Relaxed point defects in W5Re2C7 (Amm2)

Each is one defect in a periodic cell, named by the atoms that it adds and removes. Nearby atoms may have rearranged, and its site needn't be the most stable one. Unless it was free, the lattice is the bulk crystal's, which may come from another functional.

One C vacancy (C41Re12W30), relaxed in PBEsol:
83
Lattice="-8.4183 0 -5.0048 -8.4183 0 5.0048 0 10.1123 -2.5024" pbc="T T T"
C -9.818 7.218 -5.861
C -7.015 7.218 -5.863
W -8.418 0 -5.003
Re -8.412 2.891 -5.01
W -8.414 5.778 -5.018
W -11.224 8.658 -5.013
W -8.417 8.66 -5.013
W -5.613 8.66 -5.013
C -9.821 2.898 -3.354
C -12.625 5.785 -3.351
C -9.82 0.003 -3.336
C -7.015 0.006 -3.333
C -7.015 2.915 -3.323
C -9.823 5.78 -3.35
C -7.015 5.779 -3.329
C -4.208 5.78 -3.35
C -12.63 8.658 -3.34
C -9.822 8.656 -3.338
C -7.015 8.658 -3.338
C -4.209 8.656 -3.338
W -11.226 1.455 -2.508
W -8.417 1.465 -2.5
W -5.614 1.465 -2.5
W -14.033 4.334 -2.53
W -11.226 4.333 -2.508
W -8.432 4.349 -2.501
W -5.598 4.349 -2.501
W -2.804 4.333 -2.508
Re -14.034 7.22 -2.52
Re -11.229 7.223 -2.517
Re -8.417 7.218 -2.512
Re -5.613 7.218 -2.512
Re -2.802 7.223 -2.517
C -12.631 7.218 -0.857
C -9.825 7.22 -0.851
C -7.015 7.201 -0.859
C -4.205 7.22 -0.851
C -15.433 1.456 -0.832
C -12.633 1.455 -0.831
C -9.832 1.455 -0.829
C -7.015 1.486 -0.821
C -4.199 1.455 -0.829
C -1.398 1.455 -0.831
C -15.433 4.326 -0.848
C -12.637 4.326 -0.845
C -9.807 4.317 -0.837
C -4.224 4.317 -0.837
C -1.394 4.326 -0.845
W -14.031 0 0.002
W -11.225 0 0.001
W -8.417 0.001 0
W -5.614 0.001 0
W -2.805 0 0.001
Re -14.036 2.891 -0.005
Re -11.233 2.891 -0.009
Re -8.431 2.879 -0.006
Re -5.599 2.879 -0.006
Re -2.797 2.891 -0.009
W -14.035 5.778 -0.014
W -11.227 5.773 -0.016
W -8.431 5.777 -0.032
W -5.6 5.777 -0.032
W -2.803 5.773 -0.016
W -11.225 8.658 -0.008
W -8.417 8.658 -0.009
W -5.613 8.658 -0.009
C -9.829 2.891 1.647
C -7.015 2.898 1.612
C -4.202 2.891 1.647
C -7.015 5.77 1.625
C -12.628 0.003 1.669
C -9.819 0.001 1.667
C -7.015 0.002 1.664
C -4.211 0.001 1.667
C -12.628 2.898 1.65
C -9.824 5.785 1.653
C -9.819 8.658 1.665
C -7.015 8.657 1.664
W -11.223 1.455 2.497
W -8.416 1.455 2.496
W -5.615 1.455 2.496
W -8.416 4.334 2.475
Re -8.415 7.22 2.485
